Relaxed structures: In(101) on N-ended MoN(11−20) (δ-MoN structure)

The metal film is strained to fit the substrate, and the learned potential PET-MAD placed it. DFT then relaxed the substrate's upper half and the film's two nearest planes, with the rest of the film rigid.

The strained film alone (24 In atoms), relaxed in r2SCAN+rVV10:
24
Lattice="0 -5.6299 0 9.9133 0 0 0 0 29.2889" pbc="T T F"
In 2.202 -3.97 15.57
In 5.498 -3.961 15.555
In 8.782 -3.981 15.575
In 0.526 -1.162 15.563
In 3.824 -1.154 15.56
In 7.158 -1.131 15.578
In 0.681 -4.896 18.308
In 3.978 -4.912 18.309
In 7.29 -4.907 18.311
In 2.33 -2.093 18.3
In 5.637 -2.09 18.306
In 8.934 -2.09 18.3
In 0.882 -2.994 21.054
In 4.187 -2.994 21.054
In 7.491 -2.994 21.054
In 2.534 -0.179 21.054
In 5.839 -0.179 21.054
In 9.143 -0.179 21.054
In 2.695 -3.841 23.753
In 5.999 -3.841 23.753
In 9.304 -3.841 23.753
In 1.043 -1.026 23.753
In 4.347 -1.026 23.753
In 7.652 -1.026 23.753

The substrate's slab alone (24 Mo and 24 N atoms), relaxed in r2SCAN+rVV10:
48
Lattice="0 -5.6299 0 9.9133 0 0 0 0 29.2889" pbc="T T F"
N 1.543 -4.289 5.5
N 6.487 -4.289 5.532
N 3.425 -1.473 5.532
N 8.369 -1.473 5.5
Mo 0.164 -2.909 5.664
Mo 5.072 -2.859 5.676
Mo 9.75 -0.094 5.665
Mo 4.842 -0.044 5.676
Mo 2.514 -5.617 6.649
Mo 7.398 -2.8 6.65
N 4.072 -4.188 6.888
N 9.051 -4.133 6.86
Mo 2.448 -2.816 6.882
N 5.84 -1.372 6.889
N 0.861 -1.318 6.861
Mo 7.464 -0.001 6.88
Mo 9.777 -5.621 8.288
N 1.652 -4.354 8.288
N 6.608 -4.176 8.288
Mo 0.136 -2.806 8.288
Mo 4.957 -2.835 8.288
N 8.261 -1.539 8.288
N 3.305 -1.361 8.288
Mo 4.957 -0.02 8.288
Mo 7.503 -5.621 9.601
Mo 2.41 -2.806 9.601
N 4.139 -4.174 9.745
N 5.774 -1.36 9.745
Mo 2.595 -5.625 9.762
N 9.151 -4.188 9.775
Mo 7.318 -2.81 9.761
N 0.763 -1.372 9.776
N 6.638 -4.321 11.148
N 3.276 -1.507 11.148
Mo 0.042 -5.607 11.199
Mo 4.801 -5.565 11.221
Mo 5.114 -2.75 11.223
Mo 9.873 -2.796 11.2
N 0.992 -4.233 12.443
N 8.924 -1.418 12.44
N 3.951 -4.157 12.51
Mo 2.442 -2.831 12.482
Mo 7.405 -2.824 12.496
N 5.964 -1.343 12.51
Mo 2.511 -0.008 12.497
Mo 7.473 -0.017 12.481
N 7.582 -4.263 13.701
N 2.334 -1.447 13.701

The strained film alone (24 In atoms), relaxed in r2SCAN+rVV10:
24
Lattice="0 -5.6299 0 9.9133 0 0 0 0 29.2889" pbc="T T F"
In 2.514 -4.194 15.44
In 5.818 -4.194 15.44
In 9.123 -4.194 15.44
In 0.862 -1.379 15.44
In 4.166 -1.379 15.44
In 7.471 -1.379 15.44
In 0.939 -5.125 18.173
In 4.243 -5.125 18.173
In 7.548 -5.125 18.173
In 2.591 -2.31 18.173
In 5.896 -2.31 18.173
In 9.2 -2.31 18.173
In 1.104 -3.142 20.896
In 4.409 -3.142 20.896
In 7.713 -3.142 20.896
In 2.757 -0.327 20.896
In 6.061 -0.327 20.896
In 9.366 -0.327 20.896
In 2.917 -3.989 23.595
In 6.222 -3.989 23.595
In 9.526 -3.989 23.595
In 1.265 -1.174 23.595
In 4.569 -1.174 23.595
In 7.874 -1.174 23.595
